Relaxed structures: amorphous As50Ga11Te39

A learned potential made each cell by melting and quenching, and DFT then relaxed it at 0 K.

A cell of the glass, with its volume free (As49Ga11Te38), relaxed in r2SCAN+rVV10:
98
Lattice="14.3953 0 0 0 14.3953 0 0 0 14.3953" pbc="T T T"
As 11.368 7.06 0.153
As 4.55 13.525 0.232
Te 6.971 10.18 0.71
Te 10.352 3.417 0.878
Te 8.805 13.938 0.868
As 3.196 11.653 1.149
As 13.705 10.734 1.437
As 11.285 13.119 1.426
Te 6.36 1.98 1.55
As 3.35 3.794 1.479
Te 1.592 5.798 1.529
As 11.188 10.622 1.467
Te 14.213 1.912 1.646
Ga 13.684 4.573 1.563
Te 7.653 7.846 2.118
As 6.77 4.468 2.181
As 5.083 10.755 2.466
As 14.36 8.621 2.637
Te 3.991 8.371 2.745
Te 2.931 0.035 3.097
As 1.958 2.487 3.132
Te 14.118 12.546 3.29
As 4.637 4.928 3.353
Ga 5.301 0.951 3.708
As 1.915 9.584 3.803
Te 12.374 4.793 3.906
Ga 12.89 2.128 4.045
Te 10.44 10.891 4.025
Te 8.561 4.733 4.107
Te 10.855 0.53 4.302
As 7.566 8.938 4.522
As 9.953 8.365 4.72
As 13.353 8.531 4.877
Ga 13.031 10.987 5.04
Te 6.814 13.725 5.135
As 8.094 2.301 5.179
Te 4.514 3.024 5.197
As 1.958 5.934 5.24
Ga 14.321 4.631 5.747
As 1.245 8.261 5.823
As 4.607 10.753 5.8
Te 6.456 6.969 5.868
Te 0.098 2.058 6.1
As 10.28 2.101 6.327
As 4.361 8.401 6.692
As 6.759 3.676 6.765
As 6.752 10.772 7.103
Te 10.34 8.605 7.331
Te 12.818 12.205 7.297
Te 2.821 13.844 7.274
Ga 5.397 14.166 7.258
As 2.876 11.246 7.487
Te 3.008 5.366 7.603
Te 10.168 11.331 7.576
Te 13.178 5.881 7.767
Te 9.814 0.321 8.267
Te 5.73 2.015 8.591
As 5.71 9.055 8.639
Te 9.136 4.256 8.727
Ga 1.011 6.104 9.11
Te 6.284 12.414 9.114
Ga 8.248 1.915 9.584
As 4.153 10.859 9.582
As 0.22 0.472 10.012
As 2.311 1.852 10.038
As 7.695 5.998 10.073
Te 1.38 8.493 10.101
Te 13.051 3.126 10.276
Te 11.593 6.841 10.337
As 5.47 4.968 10.416
As 1.715 12.754 10.478
As 4.594 7.246 10.62
Te 12.913 11.105 10.666
Ga 13.397 8.609 11.129
As 3.528 14.345 11.103
As 0.441 4.781 11.191
As 9.85 12.968 11.239
Te 8.337 9.313 11.865
As 11.351 0.357 12.126
Te 7.557 1.702 12.126
As 14.07 1.585 12.188
As 1.788 3.014 12.2
As 8.62 5.322 12.253
As 10.045 7.32 12.384
As 5.948 8.28 12.505
Te 3.141 6.365 12.646
As 11.183 11.351 12.589
Te 5.753 12.117 12.711
Ga 8.003 13.416 12.758
As 5.175 4.62 12.879
As 1.227 12.281 12.875
Te 2.77 10.197 13.396
As 2.588 14.374 13.405
Ga 9.818 1.497 13.653
As 6.84 6.29 13.659
Te 13.582 8.139 13.71
As 12.501 13.175 13.658
As 12.18 4.806 13.972

A cell of the glass, with its volume free (As51Ga11Te40), relaxed in r2SCAN+rVV10:
102
Lattice="14.6084 0 0 0 14.6084 0 0 0 14.6084" pbc="T T T"
As 7.51 5.614 0.127
As 10.022 5.556 0.132
Ga 2.443 2.265 0.235
As 13.912 0.844 0.543
As 7.571 8.068 0.652
As 10.075 7.941 0.918
Te 13.464 7.183 1.035
As 11.629 0.503 1.31
Te 7.356 2.505 1.32
As 12.485 11.283 1.532
Te 0.337 2.972 1.775
As 3.948 12.709 2.002
As 0.67 13.882 1.958
Te 3.953 1.457 2.225
Te 1.745 6.407 2.225
As 6.403 12.574 2.362
As 8.629 0.527 2.542
As 3.825 10.177 2.545
Te 4.151 5.028 2.786
Te 10.222 11.078 2.906
Te 11.278 3.344 2.995
As 13.623 12.633 3.306
Te 10.182 6.963 3.373
As 1.549 1.066 3.485
As 7.802 3.894 3.502
Te 6.245 10.244 3.704
As 11.8 14.216 3.65
Te 5.754 7.014 4.008
Te 14.005 8.95 4.116
Ga 11.391 9.144 4.162
As 9.386 2.133 4.314
As 2.191 10.82 4.29
Te 6.89 14.192 4.322
Te 3.226 13.277 4.479
As 13.14 3.262 4.837
As 13.932 6.414 4.824
As 13.535 0.808 5.004
Te 5.865 3.192 5.269
As 8.534 8.186 5.771
As 3.1 9.414 6.057
As 1.434 6.288 6.159
Te 9.436 12.78 6.186
Ga 6.166 5.682 6.274
Ga 5.304 10.525 6.279
As 8.625 5.795 6.399
As 12.285 6.398 6.698
As 11.728 3.881 6.79
Te 10.886 8.893 6.801
Te 1.254 3.78 6.923
As 6.907 1.371 6.989
Te 12.003 12.405 7.224
As 12.629 0.342 7.36
Te 5.44 12.817 7.486
As 1.987 10.692 7.848
Te 7.09 9.274 7.863
As 14.503 9.282 7.877
Ga 7.827 11.879 8.043
Te 0.53 14.521 7.971
Te 4.649 6.263 8.26
Te 9.206 1.603 8.393
As 13.671 3.767 8.404
Te 4.776 1.742 8.452
As 0.938 7.107 8.468
Te 9.196 6.118 8.92
As 13.319 6.18 8.92
Te 3.555 9.526 9.596
Ga 4.803 4.123 9.681
Ga 9.025 3.718 9.913
As 13.806 9.968 10.146
As 11.822 8.817 10.281
Te 8.981 12.027 10.415
As 0.681 13.458 10.395
As 2.736 1.598 10.64
Ga 9.49 0.008 10.682
Te 12.021 0.597 10.803
As 12.961 12.696 10.881
As 2.674 4.012 11.018
Te 4.705 13.045 11.251
Te 6.8 3.627 11.394
As 2.17 10.312 11.727
As 0.651 0.942 11.787
Te 10.78 3.557 11.827
Te 1.093 7.878 12.112
As 5.354 8.621 12.233
Ga 7.151 12.869 12.25
As 7.523 6.009 12.28
As 10.056 6.032 12.303
As 4.254 0.748 12.415
Te 11.48 9.407 12.773
Te 8.288 0.494 12.907
As 7.73 9.026 12.962
As 4.154 10.496 13.294
As 13.62 13.127 13.311
Te 3.632 4.303 13.495
As 2.137 0.16 13.605
Te 13.866 5.234 13.671
Ga 13.888 8.986 13.743
Ga 1.77 6.115 14.169
Te 0.534 11.213 14.334
Te 7.483 11.247 14.299
Te 4.222 8.132 14.531
As 11.477 12.906 14.591

A cell of the glass, with its volume free (As49Ga11Te38), relaxed in r2SCAN+rVV10:
98
Lattice="14.3016 0 0 0 14.3016 0 0 0 14.3016" pbc="T T T"
As 10.857 13.507 0.211
As 9.209 2.695 0.582
As 7.012 14.147 0.627
As 0.422 8.118 0.827
Te 2.774 13.344 1.145
As 2.301 6.484 1.178
As 8.844 12.65 1.318
Te 6.551 5.478 1.635
Te 5.799 10.247 1.592
Ga 5.53 3.086 1.726
As 9.21 4.931 1.743
Ga 5.257 12.881 1.898
Te 14.186 1.312 2.061
Te 12.781 4.792 2.054
Te 7.618 1.602 2.522
As 11.649 1.688 2.703
As 13.425 7.225 2.779
Te 13.841 12.98 2.924
Te 3.378 2.585 3
Te 8.564 8.036 3.122
Te 2.592 9.913 3.219
As 1.261 6.097 3.433
As 11.346 13.639 3.547
As 4.554 6.578 4.147
As 5.268 13.457 4.332
Te 12.407 10.08 4.403
As 2.8 13.566 4.434
As 7.838 6.108 4.744
As 2.468 7.793 4.779
Ga 9.893 9.566 4.79
Te 8.701 11.955 4.869
As 12.106 2.481 5.014
As 3.523 4.359 4.991
As 9.9 3.608 5.095
As 5.288 11.215 5.404
As 2.767 11.325 5.482
As 5.707 3.523 5.812
As 11.198 0.265 5.875
As 9.968 6.019 6.039
As 5.996 7.109 6.132
Te 13.367 6.018 6.353
Te 1.09 2.371 6.522
Ga 13.115 8.672 6.451
Ga 2.711 0.397 6.585
Te 13.307 13.312 6.789
As 6.847 14.25 6.907
As 9.177 8.628 6.982
As 4.91 1.56 7.156
As 8.107 11.015 7.219
Te 9.198 2.794 7.51
Te 0.98 9.577 7.596
As 5.62 5.164 7.685
As 5.838 12.108 7.709
Te 3.043 5.894 7.845
As 8.962 5.318 8.198
Te 4.927 8.972 8.225
Te 11.296 9.142 8.354
Ga 2.257 3.494 8.536
Te 2.769 12.942 8.493
As 9.778 11.951 8.763
Ga 13.456 6.019 8.933
Te 12.605 2.327 8.964
As 12.803 13.947 9.233
Te 8.238 14.165 9.224
Te 4.396 2.373 9.6
Te 0.082 8.302 9.895
Te 10.973 5.788 10.012
As 5.04 7.079 10.091
Ga 0.808 13.516 10.188
Te 0.29 3.957 10.288
As 8.615 10.572 10.508
As 3.205 9.978 10.638
Ga 10.901 3.237 10.915
Te 8.334 2.705 10.968
As 3.098 7.666 11.573
As 10.605 9.593 11.644
Te 4.914 13.289 11.602
As 5.244 10.732 11.842
As 11.998 11.64 11.761
Te 6.876 7.728 11.918
Te 1.199 11.302 11.867
As 8.226 12.535 11.947
As 10.444 13.57 12.059
Te 0.91 0.857 12.177
Te 3.666 4.256 12.538
Ga 2.642 13.344 12.877
Te 12.122 2.79 13.138
Te 13.348 7.395 13.067
As 7.649 3.915 13.254
Te 5.319 2.162 13.533
As 4.739 7.643 13.502
Te 9.534 6.064 13.689
Ga 12.062 5.256 13.891
As 4.087 9.988 13.934
As 8.093 11.013 13.99
As 10.136 9.641 14.109
Te 1.468 4.348 14.216
As 12.026 11.312 14.28

A cell of the glass, with its volume free (As51Ga11Te40), relaxed in r2SCAN+rVV10:
102
Lattice="14.5132 0 0 0 14.5132 0 0 0 14.5132" pbc="T T T"
As 13.475 9.643 0.088
Ga 8.887 10.829 0.128
Te 1.704 6.934 0.22
Te 4.19 3.602 0.303
Ga 0.052 4.901 0.428
As 11.406 1.511 0.488
Te 8.404 4.49 0.715
Te 6.263 10.849 0.667
Ga 10.975 3.933 0.81
Te 3.736 13.525 1.1
As 13.65 0.977 1.339
Ga 7.932 1.976 1.338
As 9.99 7.184 1.634
Ga 3.928 1.493 1.786
As 6.293 6.693 1.892
Te 11.855 9.061 2.135
Te 9.996 0.999 2.632
Te 9.781 11.241 2.564
Te 14.145 4.862 3.074
Te 4.206 7.903 3.084
As 8.083 7.926 3.098
Te 7.62 13.074 3.148
Te 6.149 1.448 3.257
As 11.593 4.079 3.275
As 2.146 11.045 3.3
Ga 14.346 2.218 3.358
As 3.769 12.902 3.645
Te 0.005 12.548 3.772
Te 2.407 1.738 4.028
As 11.051 6.283 3.982
As 3.044 4.281 4.125
Te 5.751 4.12 4.254
As 5.787 11.536 4.276
As 8.677 5.978 4.535
As 5.127 6.861 5.284
Te 12.802 1.617 5.363
Te 1.256 7.968 5.412
As 2.749 10.093 5.509
As 10.489 9.131 5.729
As 13.643 11.109 5.839
As 10.62 13.047 5.843
As 8.482 1.639 5.955
As 1.987 4.661 6.349
As 9.163 11.068 6.421
As 8.923 7.349 6.589
As 6.652 8.408 6.628
Te 5.889 12.862 6.575
Te 1.942 13.544 6.72
Te 6.043 2.283 6.936
As 10.102 3.281 6.935
As 3.152 6.834 6.88
Te 12.414 6.346 7.007
Ga 13.987 0.136 7.116
As 1.227 11.056 7.156
As 12.499 12.617 7.451
As 9.247 14.348 7.496
As 12.019 8.847 7.659
As 2.801 2.792 7.824
As 5.487 10.836 8.213
As 10.991 1.435 8.372
Te 6.193 6.644 8.492
As 8.737 3.982 8.891
As 9.618 11.253 8.879
Te 0.548 1.81 8.999
Te 14.273 5.764 9.127
Te 5.673 0.785 9.282
As 2.601 14.049 9.301
As 12.469 3.858 9.397
As 3.484 4.449 9.553
Te 10.152 8.774 9.566
As 7.306 11.521 9.747
As 4.056 12.03 9.913
As 9.256 1.857 10.145
As 10.521 5.206 10.189
Te 0.444 12.486 10.185
Te 2.534 8.302 10.346
Ga 5.238 8.061 10.459
Te 5.639 3.307 10.764
Ga 2.307 10.788 11.21
As 6.913 9.679 11.34
Te 1.629 4.294 11.398
Te 12.35 0.415 11.48
As 5.584 13.087 11.612
As 12.675 3.033 11.772
As 10.221 3.38 11.887
As 11.891 11.573 12.042
As 0.317 14.314 12.122
Te 5.342 6.078 12.311
Te 3.519 0.065 12.392
Ga 2.684 6.486 12.409
Te 12.147 8.962 12.394
Te 9.414 12.304 12.54
As 5.192 10.84 12.708
Ga 5.228 1.967 13.111
Te 7.474 0.762 13.567
Te 1.823 10.816 13.732
Te 8.882 8.231 13.774
Te 12.288 5.677 13.91
As 0.329 12.953 14.235
Te 0.727 2.357 14.335
As 6.281 8.219 14.418
As 12.578 11.964 14.393

A cell of the glass, with its volume free (As49Ga11Te38), relaxed in r2SCAN+rVV10:
98
Lattice="14.3348 0 0 0 14.3348 0 0 0 14.3348" pbc="T T T"
Te 3.448 0.848 0.247
Te 8.866 3.035 0.173
Te 5.858 6.587 0.16
As 2.879 9.017 0.165
Ga 12.562 14.156 0.197
Ga 2.553 5.013 0.495
Te 9.756 10.36 0.501
Te 0.911 3.046 0.835
As 7.247 9.702 0.947
As 4.366 11.513 1.263
As 12.885 4.074 1.464
Te 11.629 1.75 1.892
As 6.638 11.773 2.148
Te 13.032 12.45 2.259
As 4.576 0.552 2.604
Te 3.809 6.533 2.55
Te 13.985 8.29 2.57
As 2.953 13.042 2.616
Ga 10.447 11.685 2.652
As 8.246 7.189 2.897
As 6.425 3.486 3.114
As 9.782 5.224 3.156
As 13.281 0.378 3.604
Ga 6.295 5.867 3.625
As 3.06 2.243 3.672
Te 9.155 13.795 3.689
As 1.178 9.819 4.006
Te 13.185 4.028 4.116
As 8.559 3.297 4.27
Ga 14.095 6.42 4.333
Te 6.386 10.495 4.465
Te 10.516 10.127 4.804
As 4.939 3.111 5.06
Te 2.308 6.031 5.053
As 3.101 8.534 5.096
Te 3.36 12.137 5.104
Ga 11.343 0.115 5.159
As 8.557 7.92 5.246
Ga 8.505 11.796 5.419
As 1.002 13.377 5.375
As 10.221 6.018 5.478
As 5.736 0.88 5.624
As 1.911 1.344 5.702
Te 6.384 6.218 6.271
Te 12.798 7.754 6.277
As 14.327 9.976 6.254
As 8.452 4.518 6.478
Te 11.304 2.264 6.648
As 3.763 0.358 6.983
Te 11.701 12.696 7.088
Te 2.151 9.098 7.519
Te 7.311 1.462 7.608
As 8.455 12.437 7.81
Te 0.031 4.079 7.855
As 5.949 12.289 7.882
Te 1.097 12.742 7.961
Te 6.176 9.701 8.324
As 8.81 9.976 8.374
As 3.668 2.415 8.459
As 13.653 6.522 8.471
As 11.668 0.513 8.623
As 5.91 3.351 8.877
As 2.393 4.569 8.9
Te 0.019 0.62 9.17
Te 11.206 5.873 9.217
Te 12.659 9.87 9.333
Te 5.491 13.295 10.266
Te 8.982 1.543 10.445
Te 6.897 7.169 10.351
As 3.26 1.462 10.675
Te 2.579 10.366 10.732
Te 8.339 4.671 10.77
As 8.856 10.562 10.781
Ga 0.257 9.057 10.958
As 11.492 12.897 11.132
As 5.521 2.509 11.202
As 2.088 3.655 11.208
As 0.641 6.612 11.195
As 7.894 13.508 11.295
As 11.233 10.445 11.445
As 13.95 12.648 11.39
Ga 12.526 5.977 11.519
As 4.335 4.677 11.578
As 8.129 8.606 12.116
Te 12.346 3.262 12.231
Ga 10.268 1.631 12.733
As 4.59 8.262 12.834
Ga 10.079 4.702 12.921
Te 0.285 0.195 13.025
As 6.276 10.1 12.967
Te 13.846 10.467 13.194
As 2.12 11.009 13.25
As 10.584 13.597 13.286
Te 11.201 6.951 13.555
As 4.632 13.028 13.588
Te 1.094 7.017 13.808
Te 7.129 13.784 13.847
As 4.729 4.25 13.973

A cell of the glass, with its volume free (As51Ga11Te40), relaxed in r2SCAN+rVV10:
102
Lattice="14.5707 0 0 0 14.5707 0 0 0 14.5707" pbc="T T T"
As 1.94 3.993 0.008
As 3.784 5.645 0.088
As 10.563 0.501 0.333
Te 13.121 9.347 0.436
Ga 7.599 9.362 0.366
Te 10.234 4.326 0.549
As 2.097 11.835 0.622
Te 2.486 8.405 0.722
As 10.835 8.053 0.877
Te 14.219 5.112 1.135
As 9.63 10.07 1.578
Te 5.594 9.75 2.061
Te 9.011 13.835 2.103
As 5.174 -0.001 2.318
As 7.339 1.268 2.273
Te 13.306 12.924 2.411
Te 1.219 1.712 2.852
As 11.694 6.969 2.912
Te 4.456 4.199 3.019
As 7.893 6.321 3.026
Ga 13.227 8.95 3.164
Te 12.381 2.518 3.514
Ga 3.762 1.72 3.575
Te 2.423 12.181 3.799
Te 0.428 5.893 3.933
As 6.773 8.389 3.948
As 1.013 8.483 3.899
As 8.995 9.544 3.895
As 6.209 13.093 3.996
Ga 0.578 14.012 3.964
Te 12.18 11.127 4.189
As 9.998 3.387 4.275
As 9.789 7.263 4.387
As 6.593 0.91 4.551
Ga 2.681 4.781 4.903
Te 6.978 4.698 5.008
As 4.268 12.81 5.562
As 10.628 14.303 5.588
As 12.479 1.324 5.837
As 9.027 1.585 5.752
As 11.027 4.791 6.028
Te 4.752 10.285 5.982
Te 3.835 1.686 6.186
As 1.609 3.026 6.293
Te 0.173 9.064 6.307
Te 8.589 11.415 6.336
Te 3.856 6.708 6.429
Te 14.511 14.447 6.531
As 11.184 8.756 7.042
Te 8.698 5.235 7.208
As 11.056 11.202 7.487
As 11.878 3.046 7.59
Ga 1.661 7.453 7.766
As 9.694 2.074 8.11
As 10.528 14.273 8.083
As 4.743 4.955 8.228
Te 8.058 13.369 8.298
As 6.911 8.389 8.442
Ga 2.516 3.85 8.464
Ga 4.106 10.607 8.496
Te 0.405 5.376 8.778
As 9.398 8.596 8.802
Te 2.671 12.872 8.798
As 12.635 8.079 8.964
Te 13.839 11.541 9.023
As 4.484 0.193 9.087
As 6.361 10.578 9.479
Te 2.632 8.858 9.719
As 10.714 6.722 9.79
As 10.096 10.786 9.789
Te 13.413 1.386 10.295
Te 2.908 1.959 10.339
As 4.597 6.011 10.494
As 12.33 9.978 10.556
As 6.716 7.371 10.749
Ga 13.751 13.436 10.769
As 5.369 13.35 10.943
As 5.539 3.662 11.112
As 9.329 0.255 11.168
Te 8.319 4.309 11.159
As 5.698 9.5 11.613
As 10.101 2.453 12.021
As 0.981 6.87 12.107
As 1.552 13.337 12.054
Te 6.911 0.537 12.162
As 1.212 4.438 12.249
Te 10.908 7.429 12.288
Te 7.791 10.651 12.693
Te 13.2 4.318 12.834
Te 1.513 10.837 12.779
As 3.868 14.133 12.763
As 3.305 7.344 12.906
Te 12.488 12.713 12.952
Te 13.067 1.477 13.069
As 9.94 13.431 13.133
Ga 9.045 5.833 13.251
Te 4.878 3.378 13.63
As 8.965 2.247 14.186
Te 6.935 6.913 14.282
Ga 0.227 7.391 14.413
Te 4.614 12.212 14.397
Te 1.193 14.282 14.563
